Relaxed structures from a DFT study of the aqueous cleavage of the Si-O bond of Si(OH)3-OSiH3 (a cluster model of SiO2) by two HF; 3 further explicit waters, its parts already together

They can include metastable forms and fragments. Learned potentials proposed many of the starting structures.

The reactants' complex (2 F, 14 H, 7 O and 2 Si atoms, singlet), relaxed in B3LYP-D4 in a continuum of water:
25
pbc="F F F"
O 0.301 -0.06 -1.682
Si 0.638 1.11 -0.555
O 1.67 0.562 0.58
O -0.798 1.566 0.054
O 1.338 2.345 -1.319
Si 2.198 3.751 -1.318
F -1.583 0.051 2.136
F 0.413 -1.045 2.346
O -1.185 -2.142 -1.023
O 0.25 -3.218 0.782
O -3.123 -1.203 0.33
H 1.024 -0.371 -2.251
H 1.329 -0.071 1.253
H -1.158 1.088 0.836
H 3.395 3.605 -0.457
H 2.607 4.032 -2.712
H 1.346 4.851 -0.808
H -0.6 -0.516 2.278
H 1.137 -3.46 0.47
H -2.006 -1.784 -0.502
H -0.657 -1.343 -1.332
H 0.384 -2.468 1.41
H -0.587 -2.621 -0.325
H -3.677 -1.893 0.728
H -2.656 -0.767 1.081

The products' complex (2 F, 14 H, 7 O and 2 Si atoms, singlet), relaxed in B3LYP-D4 in a continuum of water:
25
pbc="F F F"
O 0.217 -0.413 2.185
Si -0.85 -1.346 1.396
O -2.187 -0.598 0.882
O -0.174 -2.167 0.161
O 1.077 1.629 0.676
Si 0.307 3.102 0.676
F -1.356 -2.383 2.518
F 1.826 0.638 -1.657
O -0.036 -0.738 -2.18
O -2.255 0.689 -1.512
O 2.347 -2.953 0.325
H 0.596 0.352 1.677
H -2.218 -0.118 0.016
H 0.772 -2.483 0.256
H 1.256 4.193 0.343
H -0.806 3.115 -0.307
H -0.22 3.281 2.047
H 2.928 -2.194 0.496
H -2.136 1.651 -1.443
H -0.848 -0.179 -2.078
H -0.093 -1.371 -1.423
H 1.413 1.27 -0.184
H -3.073 0.565 -2.02
H 2.516 -3.561 1.063
H 0.992 0.019 -1.912

An intermediate (2 F, 14 H, 7 O and 2 Si atoms, singlet), relaxed in B3LYP-D4 in a continuum of water:
25
pbc="F F F"
O -2.688 -0.433 -0.955
Si -1.149 -1.016 -0.655
O -0.05 -1.26 -1.912
O -0.646 -1.374 0.919
O -0.575 0.641 -0.449
Si -1.467 2.018 -0.241
F -1.714 -2.653 -0.831
F 2.283 0.874 2.327
O 0.134 0.106 2.9
O 1.923 1.044 -0.191
O 2.633 -0.969 -1.563
H -3.36 -1.116 -1.09
H -0.144 -2.139 -2.309
H -0.811 -2.289 1.191
H -0.489 3.084 0.096
H -2.429 1.893 0.88
H -2.186 2.417 -1.474
H 3.066 -0.744 -2.401
H 2.351 0.263 -0.711
H -0.208 -0.439 2.118
H 1.27 0.53 2.618
H 0.902 0.888 -0.282
H 2.147 0.967 0.789
H 1.683 -1.144 -1.788
H -0.479 0.85 3.014

An intermediate (2 F, 14 H, 7 O and 2 Si atoms, singlet), relaxed in B3LYP-D4 in a continuum of water:
25
pbc="F F F"
O -2.6 -0.199 -0.987
Si -1.146 -0.977 -0.787
O -0.058 -1.088 -2.051
O -0.614 -1.417 0.738
O -0.47 0.721 -0.431
Si -1.363 2.146 -0.237
F -1.807 -2.516 -1.094
F 2.147 0.786 2.636
O -0.173 0.191 2.817
O 1.957 1.016 -0.073
O 2.68 -1.102 -1.558
H -3.362 -0.764 -1.177
H -0.162 -1.901 -2.568
H -0.783 -2.341 0.975
H -0.345 3.142 0.166
H -2.365 1.991 0.834
H -1.981 2.551 -1.514
H 3.166 -0.879 -2.366
H 2.389 0.26 -0.552
H -0.372 -0.429 2.06
H 1.157 0.52 2.752
H 0.593 0.822 -0.267
H 2.156 0.908 0.882
H 1.733 -1.142 -1.827
H -0.375 -0.299 3.629
